Relaxed structures from a DFT study of an adlayer of EtCp on Ni(111)

They can include metastable forms and reference structures, such as a clean host or a free molecule. Learned potentials proposed many of the starting structures, and made any amorphous part.

A slab (C7H9Ni64, net moment 38.5 μB), relaxed in rev-vdW-DF2 with the first 32 atoms held:
80
Lattice="9.8909 0 0 -4.9455 8.5658 0 0 0 27.5" pbc="T T F"
Ni 0 0 6
Ni 2.473 0 6
Ni 4.946 0 6
Ni 7.418 0 6
Ni -1.236 2.141 6
Ni 1.236 2.141 6
Ni 3.709 2.141 6
Ni 6.182 2.141 6
Ni -2.473 4.283 6
Ni 0 4.283 6
Ni 2.473 4.283 6
Ni 4.946 4.283 6
Ni -3.709 6.424 6
Ni -1.236 6.424 6
Ni 1.236 6.424 6
Ni 3.709 6.424 6
Ni 0 1.428 8.019
Ni 2.473 1.428 8.019
Ni 4.946 1.428 8.019
Ni 7.418 1.428 8.019
Ni -1.236 3.569 8.019
Ni 1.236 3.569 8.019
Ni 3.709 3.569 8.019
Ni 6.182 3.569 8.019
Ni -2.473 5.71 8.019
Ni 0 5.71 8.019
Ni 2.473 5.71 8.019
Ni 4.946 5.71 8.019
Ni -3.709 7.852 8.019
Ni -1.236 7.852 8.019
Ni 1.236 7.852 8.019
Ni 3.709 7.852 8.019
Ni 3.697 0.701 10.049
Ni 6.188 0.713 10.023
Ni 8.678 0.707 10.045
Ni 0.017 2.842 10.039
Ni 2.464 2.839 10.044
Ni 4.94 2.843 10.033
Ni 7.431 2.847 10.031
Ni -1.234 4.992 10.018
Ni 1.244 4.992 10.019
Ni 3.719 4.992 10.021
Ni 6.189 5.002 10.029
Ni 0.006 7.136 10.02
Ni 2.484 7.137 10.023
Ni -2.468 7.153 10.043
Ni 4.958 7.151 10.042
Ni 1.243 0.71 10.062
Ni 3.732 2.144 12.026
Ni 6.192 2.139 12.025
Ni 8.644 2.155 12.024
Ni -2.467 4.278 12.025
Ni 0 4.31 12.004
Ni 2.488 4.306 12.003
Ni 4.958 4.275 12.019
Ni -1.206 6.401 12.009
Ni 1.249 6.423 12.022
Ni 3.712 6.41 12.013
Ni 6.197 6.395 12.018
Ni 0.037 8.552 12.012
Ni 2.468 8.562 12.013
Ni 1.23 2.185 12.137
Ni 4.925 8.544 12.147
Ni -2.433 8.525 12.162
C 0.507 1.657 14.015
C 1.917 1.975 14.042
C 0.332 0.192 14.099
C 2.659 0.706 14.062
C -3.249 8.197 14.065
H 3.74 6.27 14.224
H -0.263 2.336 14.393
H 2.326 2.903 14.445
H -3.023 7.196 14.44
H 3.671 0.618 14.461
H 8.193 0.112 14.79
C 4.221 8.233 15.059
C 4.086 6.721 15.176
H 5.036 6.232 15.441
H 3.343 6.46 15.945
H 9.426 0.075 16.058

A slab (C7H9Ni64, net moment 38.6 μB), relaxed in rev-vdW-DF2 with the first 32 atoms held:
80
Lattice="9.8909 0 0 -4.9455 8.5658 0 0 0 27.5" pbc="T T F"
Ni 0 0 6
Ni 2.473 0 6
Ni 4.946 0 6
Ni 7.418 0 6
Ni -1.236 2.141 6
Ni 1.236 2.141 6
Ni 3.709 2.141 6
Ni 6.182 2.141 6
Ni -2.473 4.283 6
Ni 0 4.283 6
Ni 2.473 4.283 6
Ni 4.946 4.283 6
Ni -3.709 6.424 6
Ni -1.236 6.424 6
Ni 1.236 6.424 6
Ni 3.709 6.424 6
Ni 0 1.428 8.019
Ni 2.473 1.428 8.019
Ni 4.946 1.428 8.019
Ni 7.418 1.428 8.019
Ni -1.236 3.569 8.019
Ni 1.236 3.569 8.019
Ni 3.709 3.569 8.019
Ni 6.182 3.569 8.019
Ni -2.473 5.71 8.019
Ni 0 5.71 8.019
Ni 2.473 5.71 8.019
Ni 4.946 5.71 8.019
Ni -3.709 7.852 8.019
Ni -1.236 7.852 8.019
Ni 1.236 7.852 8.019
Ni 3.709 7.852 8.019
Ni 1.244 0.709 10.021
Ni 3.718 0.708 10.022
Ni 6.188 0.719 10.031
Ni 8.657 0.709 10.019
Ni 0.006 2.853 10.021
Ni 2.483 2.854 10.022
Ni 4.957 2.867 10.039
Ni 7.422 2.87 10.043
Ni -1.249 4.985 10.049
Ni 1.242 4.997 10.022
Ni 3.73 4.992 10.039
Ni -2.482 7.122 10.048
Ni -0.005 7.128 10.034
Ni 2.486 7.131 10.031
Ni 4.963 7.125 10.041
Ni 6.19 4.996 10.056
Ni 0.001 0.028 12.005
Ni 2.489 0.023 12.011
Ni -1.204 2.119 12.008
Ni 1.251 2.141 12.024
Ni 3.712 2.126 12.01
Ni 6.196 2.113 12.024
Ni 0.036 4.271 12.012
Ni 2.467 4.279 12.009
Ni -1.211 6.429 12.025
Ni 1.246 6.424 12.025
Ni 3.698 6.44 12.025
Ni 0.011 8.563 12.026
Ni 2.479 8.563 12.026
Ni 4.927 4.264 12.114
Ni -3.715 6.466 12.148
Ni -2.432 4.247 12.157
C 6.608 3.885 14.042
C 5.408 5.905 14.028
C 5.243 4.442 14.067
C -2.325 4.965 14.069
C -3.075 6.23 14.064
H 6.822 2.88 14.415
H 4.627 6.579 14.392
H -1.316 4.878 14.476
H -2.672 7.158 14.474
H 4.092 2.733 14.686
H 3.185 4.248 14.664
C 4.164 3.809 14.923
C 4.444 4 16.422
H 5.404 3.543 16.707
H 4.487 5.068 16.684
H 3.652 3.533 17.025

A slab (C7H9Ni64, net moment 38.5 μB), relaxed in rev-vdW-DF2 with the first 32 atoms held:
80
Lattice="9.8909 0 0 -4.9455 8.5658 0 0 0 27.5" pbc="T T F"
Ni 0 0 6
Ni 2.473 0 6
Ni 4.946 0 6
Ni 7.418 0 6
Ni -1.236 2.141 6
Ni 1.236 2.141 6
Ni 3.709 2.141 6
Ni 6.182 2.141 6
Ni -2.473 4.283 6
Ni 0 4.283 6
Ni 2.473 4.283 6
Ni 4.946 4.283 6
Ni -3.709 6.424 6
Ni -1.236 6.424 6
Ni 1.236 6.424 6
Ni 3.709 6.424 6
Ni 0 1.428 8.019
Ni 2.473 1.428 8.019
Ni 4.946 1.428 8.019
Ni 7.418 1.428 8.019
Ni -1.236 3.569 8.019
Ni 1.236 3.569 8.019
Ni 3.709 3.569 8.019
Ni 6.182 3.569 8.019
Ni -2.473 5.71 8.019
Ni 0 5.71 8.019
Ni 2.473 5.71 8.019
Ni 4.946 5.71 8.019
Ni -3.709 7.852 8.019
Ni -1.236 7.852 8.019
Ni 1.236 7.852 8.019
Ni 3.709 7.852 8.019
Ni 1.251 0.701 10.033
Ni 3.702 0.698 10.044
Ni 6.176 0.7 10.036
Ni 8.668 0.704 10.03
Ni 4.955 2.85 10.024
Ni 0 2.854 10.016
Ni 2.481 2.85 10.018
Ni 7.423 2.857 10.024
Ni 1.244 4.994 10.018
Ni 3.721 4.997 10.021
Ni 6.192 5.008 10.036
Ni 2.479 7.136 10.023
Ni 4.967 7.133 10.039
Ni -1.233 5.02 10.057
Ni -2.462 7.136 10.066
Ni -0.015 7.125 10.055
Ni -0.008 0.013 12.026
Ni -1.232 2.135 12.016
Ni 6.191 2.132 12.025
Ni 1.237 2.169 11.993
Ni 3.728 2.163 12.01
Ni 7.427 4.248 12.009
Ni 0.033 4.263 12.007
Ni 2.493 4.28 12.019
Ni 4.949 4.268 12.016
Ni 1.272 6.411 12.01
Ni 3.706 6.416 12.013
Ni 0.025 8.561 12.031
Ni 2.485 8.561 12.025
Ni 2.466 0.046 12.122
Ni 6.172 6.392 12.114
Ni -1.196 6.385 12.234
C -3.319 6.606 14.047
C -3.291 8.07 13.997
C -1.072 7.3 14.125
C -1.913 8.503 14.052
C -1.925 6.139 14.186
H 0.81 0.12 14.322
H 0.368 4.379 14.25
H 3.358 0.905 14.439
H -2.149 4.017 14.485
H -0.055 7.325 14.52
H 5.761 6.075 14.557
C -1.639 4.874 14.966
C -0.173 4.54 15.204
H 0.35 5.343 15.745
H -0.079 3.614 15.79
H -2.141 5.002 15.946

A slab (C7H9Ni64, net moment 38.5 μB), relaxed in rev-vdW-DF2 with the first 32 atoms held:
80
Lattice="9.8909 0 0 -4.9455 8.5658 0 0 0 27.5" pbc="T T F"
Ni 0 0 6
Ni 2.473 0 6
Ni 4.946 0 6
Ni 7.418 0 6
Ni -1.236 2.141 6
Ni 1.236 2.141 6
Ni 3.709 2.141 6
Ni 6.182 2.141 6
Ni -2.473 4.283 6
Ni 0 4.283 6
Ni 2.473 4.283 6
Ni 4.946 4.283 6
Ni -3.709 6.424 6
Ni -1.236 6.424 6
Ni 1.236 6.424 6
Ni 3.709 6.424 6
Ni 0 1.428 8.019
Ni 2.473 1.428 8.019
Ni 4.946 1.428 8.019
Ni 7.418 1.428 8.019
Ni -1.236 3.569 8.019
Ni 1.236 3.569 8.019
Ni 3.709 3.569 8.019
Ni 6.182 3.569 8.019
Ni -2.473 5.71 8.019
Ni 0 5.71 8.019
Ni 2.473 5.71 8.019
Ni 4.946 5.71 8.019
Ni -3.709 7.852 8.019
Ni -1.236 7.852 8.019
Ni 1.236 7.852 8.019
Ni 3.709 7.852 8.019
Ni 1.235 0.706 10.029
Ni 3.722 0.707 10.031
Ni 6.2 0.697 10.045
Ni 8.65 0.697 10.042
Ni 0.009 2.849 10.021
Ni 7.425 2.846 10.023
Ni 2.48 2.866 10.034
Ni 4.949 2.85 10.023
Ni -1.229 4.992 10.019
Ni 1.246 5.012 10.044
Ni 3.714 5.014 10.05
Ni 6.186 4.992 10.02
Ni -2.468 7.139 10.018
Ni 0.021 7.13 10.04
Ni 4.935 7.127 10.043
Ni 2.479 7.134 10.062
Ni 0.033 0.002 12.019
Ni 4.928 0.003 12.023
Ni -1.224 2.146 12.013
Ni 1.248 2.134 12.019
Ni 3.716 2.135 12.025
Ni 6.182 2.147 12.013
Ni -2.466 4.273 12.022
Ni -0.013 4.258 12.003
Ni 2.481 4.262 12.027
Ni 4.975 4.258 12.012
Ni -3.674 6.41 12.009
Ni -1.261 6.411 12.004
Ni -2.466 8.563 12.025
Ni 7.425 0.028 12.147
Ni 1.194 6.408 12.138
Ni 3.764 6.412 12.161
C 1.73 5.909 14.042
C 1.287 7.285 14.018
C 3.2 5.915 14.062
C 3.636 7.291 14.064
C 2.459 8.181 14.098
H -1.108 2.192 14.227
H 1.139 5.084 14.444
H 0.311 7.603 14.396
H 4.613 7.606 14.436
H 3.79 5.089 14.462
H 6.446 1.41 14.78
C 7.32 0.794 15.056
C 8.557 1.672 15.181
H -0.438 1.098 15.46
H 8.4 2.451 15.942
H 7.09 0.367 16.054

A slab (C7H9Ni64, net moment 38.3 μB), relaxed in rev-vdW-DF2 with the first 32 atoms held:
80
Lattice="9.8909 0 0 -4.9455 8.5658 0 0 0 27.5" pbc="T T F"
Ni 0 0 6
Ni 2.473 0 6
Ni 4.946 0 6
Ni 7.418 0 6
Ni -1.236 2.141 6
Ni 1.236 2.141 6
Ni 3.709 2.141 6
Ni 6.182 2.141 6
Ni -2.473 4.283 6
Ni 0 4.283 6
Ni 2.473 4.283 6
Ni 4.946 4.283 6
Ni -3.709 6.424 6
Ni -1.236 6.424 6
Ni 1.236 6.424 6
Ni 3.709 6.424 6
Ni 0 1.428 8.019
Ni 2.473 1.428 8.019
Ni 4.946 1.428 8.019
Ni 7.418 1.428 8.019
Ni -1.236 3.569 8.019
Ni 1.236 3.569 8.019
Ni 3.709 3.569 8.019
Ni 6.182 3.569 8.019
Ni -2.473 5.71 8.019
Ni 0 5.71 8.019
Ni 2.473 5.71 8.019
Ni 4.946 5.71 8.019
Ni -3.709 7.852 8.019
Ni -1.236 7.852 8.019
Ni 1.236 7.852 8.019
Ni 3.709 7.852 8.019
Ni 1.226 0.69 10.049
Ni 3.709 0.716 10.027
Ni 6.187 0.719 10.019
Ni 8.673 0.696 10.041
Ni 0.006 2.843 10.024
Ni 2.476 2.847 10.025
Ni 7.422 2.851 10.029
Ni -1.234 4.992 10.019
Ni 1.244 4.994 10.018
Ni -2.472 7.131 10.022
Ni 0.011 7.144 10.011
Ni 2.496 7.129 10.034
Ni 4.949 2.88 10.055
Ni 3.721 5.003 10.056
Ni 6.18 4.998 10.052
Ni 4.956 7.12 10.06
Ni 2.51 0.013 12.014
Ni 4.954 0.008 12.023
Ni 7.388 0.019 12.002
Ni -1.227 2.131 12.022
Ni 1.232 2.123 12.021
Ni 3.712 2.14 12.024
Ni 6.183 2.144 12.026
Ni -2.435 4.251 12.021
Ni 0.008 4.265 12.013
Ni 2.449 4.255 12.007
Ni -1.174 6.421 11.99
Ni 1.223 6.427 11.997
Ni -3.6 6.413 12.094
Ni 3.655 6.418 12.141
Ni 4.914 8.528 12.136
Ni 4.931 4.301 12.161
C 6.232 5.683 14.021
C -3.749 7.123 13.999
C 4.724 7.496 13.983
C 4.88 5.13 14.05
C 3.933 6.258 14.115
H 1.761 4.406 14.271
H -2.778 5.125 14.35
H -2.958 7.795 14.34
H 4.369 8.42 14.456
H 4.665 4.18 14.552
H 1.955 6.95 14.608
C 2.703 6.239 15.004
C 2.064 4.874 15.229
H 2.746 4.178 15.739
H 1.156 4.97 15.842
H 3.016 6.649 15.986

A slab (C14H18Ni64, net moment 37.5 μB), relaxed in rev-vdW-DF2 with the first 32 atoms held:
96
Lattice="9.8909 0 0 -4.9455 8.5658 0 0 0 27.5" pbc="T T F"
Ni 0 0 6
Ni 2.473 0 6
Ni 4.946 0 6
Ni 7.418 0 6
Ni -1.236 2.141 6
Ni 1.236 2.141 6
Ni 3.709 2.141 6
Ni 6.182 2.141 6
Ni -2.473 4.283 6
Ni 0 4.283 6
Ni 2.473 4.283 6
Ni 4.946 4.283 6
Ni -3.709 6.424 6
Ni -1.236 6.424 6
Ni 1.236 6.424 6
Ni 3.709 6.424 6
Ni 0 1.428 8.019
Ni 2.473 1.428 8.019
Ni 4.946 1.428 8.019
Ni 7.418 1.428 8.019
Ni -1.236 3.569 8.019
Ni 1.236 3.569 8.019
Ni 3.709 3.569 8.019
Ni 6.182 3.569 8.019
Ni -2.473 5.71 8.019
Ni 0 5.71 8.019
Ni 2.473 5.71 8.019
Ni 4.946 5.71 8.019
Ni -3.709 7.852 8.019
Ni -1.236 7.852 8.019
Ni 1.236 7.852 8.019
Ni 3.709 7.852 8.019
Ni 3.7 0.708 10.049
Ni 6.186 0.733 10.03
Ni 8.672 0.711 10.03
Ni 0.013 2.837 10.039
Ni 2.47 2.836 10.049
Ni -1.247 4.981 10.019
Ni 1.246 4.991 10.006
Ni 3.736 4.977 10.033
Ni -2.472 7.147 10.038
Ni 0.007 7.137 10.008
Ni 2.481 7.134 10.003
Ni 4.957 7.143 10.029
Ni 1.244 0.711 10.055
Ni 7.42 2.849 10.052
Ni 4.955 2.852 10.068
Ni 6.184 4.987 10.052
Ni -1.221 2.137 12.014
Ni 3.719 2.136 12.026
Ni 0.024 4.312 11.983
Ni 2.466 4.313 11.992
Ni -3.695 6.422 12.012
Ni -1.189 6.413 11.984
Ni 1.248 6.419 12.016
Ni 3.686 6.425 11.984
Ni 0.034 8.527 11.993
Ni 2.473 8.526 11.983
Ni -2.424 4.299 12.104
Ni 4.922 8.54 12.103
Ni 6.217 2.094 12.154
Ni 1.234 2.179 12.155
Ni 4.932 4.316 12.159
Ni -2.429 8.524 12.158
C 0.447 1.598 14.018
C 7.001 2.664 14.023
C 5.819 4.682 14.026
C -3.328 8.138 14.022
C 0.256 0.137 14.055
C 2.589 0.637 14.067
C 1.855 1.907 14.064
C 5.596 2.346 14.064
C 4.855 3.612 14.064
C 7.184 4.125 14.059
H 7.744 1.975 14.416
H -0.291 2.29 14.418
H 5.585 5.668 14.424
H -3.101 7.15 14.418
H 3.573 0.506 14.513
H 5.221 1.424 14.505
H 2.231 2.825 14.513
H 3.867 3.735 14.504
H -0.652 4.314 14.689
H -1.531 5.822 14.686
H 4.023 7.011 14.693
H 3.145 8.52 14.687
C -1.636 4.752 14.932
C 4.129 8.083 14.932
C -1.939 4.58 16.428
C 4.432 8.266 16.428
H 9.442 0.767 16.692
H -2.004 3.514 16.699
H -2.899 5.05 16.695
H -4.5 7.798 16.698
H -1.151 5.04 17.043
H 3.644 7.809 17.045

A slab (C14H18Ni64, net moment 37.4 μB), relaxed in rev-vdW-DF2 with the first 32 atoms held:
96
Lattice="9.8909 0 0 -4.9455 8.5658 0 0 0 27.5" pbc="T T F"
Ni 0 0 6
Ni 2.473 0 6
Ni 4.946 0 6
Ni 7.418 0 6
Ni -1.236 2.141 6
Ni 1.236 2.141 6
Ni 3.709 2.141 6
Ni 6.182 2.141 6
Ni -2.473 4.283 6
Ni 0 4.283 6
Ni 2.473 4.283 6
Ni 4.946 4.283 6
Ni -3.709 6.424 6
Ni -1.236 6.424 6
Ni 1.236 6.424 6
Ni 3.709 6.424 6
Ni 0 1.428 8.019
Ni 2.473 1.428 8.019
Ni 4.946 1.428 8.019
Ni 7.418 1.428 8.019
Ni -1.236 3.569 8.019
Ni 1.236 3.569 8.019
Ni 3.709 3.569 8.019
Ni 6.182 3.569 8.019
Ni -2.473 5.71 8.019
Ni 0 5.71 8.019
Ni 2.473 5.71 8.019
Ni 4.946 5.71 8.019
Ni -3.709 7.852 8.019
Ni -1.236 7.852 8.019
Ni 1.236 7.852 8.019
Ni 3.709 7.852 8.019
Ni 1.245 0.706 10.008
Ni 3.739 0.691 10.038
Ni 8.64 0.696 10.031
Ni 2.48 2.848 10.001
Ni 0.005 2.851 10.008
Ni 4.957 2.856 10.024
Ni 7.42 2.863 10.034
Ni -1.245 4.993 10.043
Ni 1.239 5.014 10.023
Ni 3.722 4.996 10.023
Ni 6.187 4.995 10.043
Ni 4.957 7.121 10.04
Ni 6.188 0.704 10.067
Ni -2.476 7.12 10.05
Ni 0.012 7.138 10.066
Ni 2.474 7.136 10.062
Ni 0.02 0.03 11.991
Ni 2.469 0.029 11.997
Ni -1.192 2.133 11.991
Ni 1.246 2.134 12.016
Ni 3.687 2.136 11.983
Ni 6.201 2.15 12.015
Ni 0.028 4.242 11.986
Ni 2.467 4.24 11.973
Ni -1.222 6.427 12.022
Ni 3.723 6.423 12.019
Ni -2.432 4.263 12.127
Ni 4.91 4.256 12.067
Ni 1.267 6.371 12.138
Ni 4.944 0.041 12.184
Ni 7.464 0.024 12.163
Ni -3.712 6.465 12.153
C 6.453 3.823 13.948
C 5.105 4.399 14.015
C -2.447 4.871 14.044
C 5.311 5.855 14.002
C 0.571 6.586 14.036
C 1.994 6.822 14.013
C 5.88 0.335 14.095
C -3.167 6.149 14.07
C -0.095 7.891 14.078
C 2.264 8.272 14.123
H 6.661 2.824 14.313
H 2.687 6.086 14.415
H 4.574 6.54 14.407
H 5.685 1.325 14.501
H -1.195 2.196 14.5
H -1.481 4.712 14.521
H 0.141 5.676 14.45
H -2.778 7.053 14.54
H -1.081 8.056 14.51
H 3.994 2.668 14.636
H 3.039 4.128 14.608
H 4.349 8.358 14.639
C 4.04 3.745 14.873
C 8.335 0.128 15.066
C 8.492 1.602 15.41
H 7.61 2.011 15.924
H 3.248 8.126 16.009
H -0.537 1.734 16.081
C 4.303 3.947 16.373
H 4.3 5.017 16.636
H 5.282 3.536 16.663
H 3.531 3.446 16.976

A slab (C14H18Ni64, net moment 37.4 μB), relaxed in rev-vdW-DF2 with the first 32 atoms held:
96
Lattice="9.8909 0 0 -4.9455 8.5658 0 0 0 27.5" pbc="T T F"
Ni 0 0 6
Ni 2.473 0 6
Ni 4.946 0 6
Ni 7.418 0 6
Ni -1.236 2.141 6
Ni 1.236 2.141 6
Ni 3.709 2.141 6
Ni 6.182 2.141 6
Ni -2.473 4.283 6
Ni 0 4.283 6
Ni 2.473 4.283 6
Ni 4.946 4.283 6
Ni -3.709 6.424 6
Ni -1.236 6.424 6
Ni 1.236 6.424 6
Ni 3.709 6.424 6
Ni 0 1.428 8.019
Ni 2.473 1.428 8.019
Ni 4.946 1.428 8.019
Ni 7.418 1.428 8.019
Ni -1.236 3.569 8.019
Ni 1.236 3.569 8.019
Ni 3.709 3.569 8.019
Ni 6.182 3.569 8.019
Ni -2.473 5.71 8.019
Ni 0 5.71 8.019
Ni 2.473 5.71 8.019
Ni 4.946 5.71 8.019
Ni -3.709 7.852 8.019
Ni -1.236 7.852 8.019
Ni 1.236 7.852 8.019
Ni 3.709 7.852 8.019
Ni 1.241 0.732 10.023
Ni 3.723 0.713 10.024
Ni 6.189 0.713 10.044
Ni 8.647 0.71 10.042
Ni 4.957 2.838 10.04
Ni -1.205 4.974 10.039
Ni 3.697 4.979 10.03
Ni 6.192 4.989 10.008
Ni -2.464 7.131 10.001
Ni 0.013 7.139 10.025
Ni 2.475 7.146 10.033
Ni 4.953 7.135 10.008
Ni 7.415 2.837 10.05
Ni 0.013 2.855 10.066
Ni 2.475 2.854 10.061
Ni 1.243 4.986 10.066
Ni -1.221 2.143 12.022
Ni 3.723 2.14 12.018
Ni -2.473 4.312 11.997
Ni 4.968 4.313 11.99
Ni -3.696 6.417 12.016
Ni -1.255 6.419 11.985
Ni 1.257 6.433 12.014
Ni 3.757 6.416 11.989
Ni -4.914 8.525 11.986
Ni -2.476 8.523 11.975
Ni 1.268 2.089 12.139
Ni -0.032 8.541 12.071
Ni 2.517 8.544 12.126
Ni 6.18 2.182 12.154
Ni 0.002 4.322 12.185
Ni 2.522 4.309 12.159
C 5.134 0.116 14.018
C 7.471 0.597 14.041
C 5.335 1.573 14.005
C 0.592 2.311 14.04
C 2.016 2.542 14.012
C 1.539 8.111 13.951
C 6.747 1.873 14.068
C -0.069 3.619 14.082
C 2.292 3.99 14.121
C 0.965 4.624 14.094
H 1.752 7.114 14.319
H 2.707 1.802 14.411
H 4.595 2.255 14.412
H 8.44 0.443 14.513
H 0.161 1.403 14.458
H 7.134 2.779 14.534
H -1.052 3.788 14.518
H 0.776 5.616 14.495
H 3.778 6.482 14.498
H 4.381 4.081 14.617
H -0.921 6.951 14.645
H -1.871 8.415 14.636
C -0.868 8.027 14.887
C 3.424 4.411 15.055
C 3.58 5.883 15.406
H 2.699 6.287 15.927
H 3.294 3.837 15.996
H 4.446 6.013 16.073
C -0.584 8.222 16.384
H 4.368 0.724 16.651
H 0.398 7.805 16.658
H -1.35 7.722 16.996

A slab (C14H18Ni64, net moment 37.3 μB), relaxed in rev-vdW-DF2 with the first 32 atoms held:
96
Lattice="9.8909 0 0 -4.9455 8.5658 0 0 0 27.5" pbc="T T F"
Ni 0 0 6
Ni 2.473 0 6
Ni 4.946 0 6
Ni 7.418 0 6
Ni -1.236 2.141 6
Ni 1.236 2.141 6
Ni 3.709 2.141 6
Ni 6.182 2.141 6
Ni -2.473 4.283 6
Ni 0 4.283 6
Ni 2.473 4.283 6
Ni 4.946 4.283 6
Ni -3.709 6.424 6
Ni -1.236 6.424 6
Ni 1.236 6.424 6
Ni 3.709 6.424 6
Ni 0 1.428 8.019
Ni 2.473 1.428 8.019
Ni 4.946 1.428 8.019
Ni 7.418 1.428 8.019
Ni -1.236 3.569 8.019
Ni 1.236 3.569 8.019
Ni 3.709 3.569 8.019
Ni 6.182 3.569 8.019
Ni -2.473 5.71 8.019
Ni 0 5.71 8.019
Ni 2.473 5.71 8.019
Ni 4.946 5.71 8.019
Ni -3.709 7.852 8.019
Ni -1.236 7.852 8.019
Ni 1.236 7.852 8.019
Ni 3.709 7.852 8.019
Ni 1.228 0.706 10.037
Ni 3.715 0.739 10.042
Ni 6.203 0.71 10.04
Ni 8.664 0.71 10.05
Ni -0.003 2.842 10.041
Ni 4.941 2.847 10.048
Ni 7.433 2.838 10.037
Ni -1.224 4.998 10.002
Ni 1.264 4.985 10.032
Ni 6.177 4.98 10.008
Ni -2.466 7.14 10.009
Ni 0.01 7.143 10.008
Ni 2.491 7.145 10.044
Ni 4.941 7.131 10.034
Ni 2.473 2.854 10.079
Ni 3.713 4.983 10.05
Ni 1.22 2.126 12.033
Ni 6.188 2.131 12.011
Ni -2.426 4.316 11.976
Ni -0.005 4.322 11.989
Ni -3.647 6.406 11.974
Ni -1.219 6.434 12.02
Ni 1.208 6.441 11.989
Ni 3.708 6.392 12.041
Ni -2.436 8.545 11.997
Ni -0.001 8.555 12.004
Ni -1.244 2.188 12.144
Ni 5.027 4.267 12.076
Ni 4.985 8.492 12.096
Ni 2.461 8.562 12.136
Ni 3.698 2.116 12.196
Ni 2.435 4.298 12.161
C 0.3 0.594 13.977
C 8.127 1.705 14.049
C -0.339 1.915 13.995
C 4.901 3.306 13.955
C 4.731 4.747 13.97
C 3.286 5.011 13.987
C 4.199 8.167 13.992
C 7.83 0.262 14.079
C 3.598 2.649 14.136
C 2.61 3.74 14.089
H 1.3 0.389 14.348
H 5.805 2.833 14.329
H 0.114 2.805 14.424
H 5.482 5.431 14.375
H 2.837 5.911 14.401
H 4.38 7.18 14.407
H 7.477 2.442 14.521
H 1.647 3.656 14.591
H 1.465 7.308 14.705
H 5.861 0.389 14.884
H 3.874 0.611 14.86
C 1.801 8.314 15.006
C 3.445 1.569 15.195
H 2.374 1.392 15.358
C 4.056 1.994 16.54
H 5.146 2.119 16.474
C 2.249 8.307 16.476
H 3.095 7.62 16.631
H 7.517 0.744 16.796
H 3.63 2.953 16.876
H 1.427 7.987 17.133
H 3.851 1.239 17.314

A slab (C21H27Ni64, net moment 36.4 μB), relaxed in rev-vdW-DF2 with the first 32 atoms held:
112
Lattice="9.8909 0 0 -4.9455 8.5658 0 0 0 27.5" pbc="T T F"
Ni 0 0 6
Ni 2.473 0 6
Ni 4.946 0 6
Ni 7.418 0 6
Ni -1.236 2.141 6
Ni 1.236 2.141 6
Ni 3.709 2.141 6
Ni 6.182 2.141 6
Ni -2.473 4.283 6
Ni 0 4.283 6
Ni 2.473 4.283 6
Ni 4.946 4.283 6
Ni -3.709 6.424 6
Ni -1.236 6.424 6
Ni 1.236 6.424 6
Ni 3.709 6.424 6
Ni 0 1.428 8.019
Ni 2.473 1.428 8.019
Ni 4.946 1.428 8.019
Ni 7.418 1.428 8.019
Ni -1.236 3.569 8.019
Ni 1.236 3.569 8.019
Ni 3.709 3.569 8.019
Ni 6.182 3.569 8.019
Ni -2.473 5.71 8.019
Ni 0 5.71 8.019
Ni 2.473 5.71 8.019
Ni 4.946 5.71 8.019
Ni -3.709 7.852 8.019
Ni -1.236 7.852 8.019
Ni 1.236 7.852 8.019
Ni 3.709 7.852 8.019
Ni 3.737 0.709 10.038
Ni 6.173 0.717 10.048
Ni 8.668 0.715 10.022
Ni 4.97 2.849 10.038
Ni 3.709 4.987 9.988
Ni 6.195 4.983 10.012
Ni -2.464 7.138 9.999
Ni 0.007 7.112 10.03
Ni 2.456 7.128 10.001
Ni 4.955 7.162 10.008
Ni 1.239 0.73 10.061
Ni 2.481 2.827 10.073
Ni 7.429 2.831 10.072
Ni 0.025 2.876 10.076
Ni -1.244 4.973 10.056
Ni 1.236 4.995 10.056
Ni 3.724 6.452 11.931
Ni 2.503 8.545 11.945
Ni 2.491 0.002 11.976
Ni -1.196 2.139 12.034
Ni 2.489 4.276 11.989
Ni 4.925 4.356 11.998
Ni -3.72 6.449 11.961
Ni -1.318 6.394 12.024
Ni 3.786 2.116 12.074
Ni 7.375 4.227 12.118
Ni -4.916 8.531 12.127
Ni 0.015 8.482 12.075
Ni 1.296 2.141 12.205
Ni 6.23 2.06 12.212
Ni -0.004 4.359 12.155
Ni 1.343 6.389 12.157
C -0.127 1.516 13.777
H -1.07 2.13 13.839
C 4.302 3.902 13.847
C 4.721 2.505 13.921
C 5.481 4.738 13.905
C 0.743 7.523 13.871
C -0.718 7.677 13.868
C 6.657 3.865 13.995
C -0.206 5.358 14.014
C -1.291 6.345 13.973
H 3.304 4.22 14.131
C 1.056 6.113 14.114
C 9.71 0.106 14.194
C 6.166 2.485 14.178
H 5.475 5.785 14.222
H 3.831 8.106 14.264
H 1.419 8.277 14.258
H -1.259 8.522 14.295
H 4.085 1.763 14.403
C 1.068 2.072 14.405
H -2.267 6.196 14.432
H 1.239 3.136 14.549
H -2.359 4.173 14.572
H -0.33 4.426 14.582
H 3.029 6.206 15.021
C -4.045 8.461 15.105
C 2.026 5.8 15.234
C 1.625 1.077 15.268
H 7.662 1.286 15.268
C 6.655 1.713 15.397
H 2.134 4.712 15.355
H 5.969 0.874 15.577
H -3.869 7.538 15.663
H 3.185 2.256 16.164
C 2.603 1.346 16.379
H 3.331 0.519 16.476
H 7.405 3.373 16.633
C 1.517 6.353 16.577
H 1.482 7.452 16.574
C 6.643 2.581 16.668
H 5.662 3.063 16.808
H 0.503 5.982 16.794
H 2.179 6.037 17.397
H 6.847 1.958 17.552
C 1.881 1.535 17.724
H 1.167 2.37 17.663
H 1.315 0.632 17.995
H 2.598 1.751 18.53
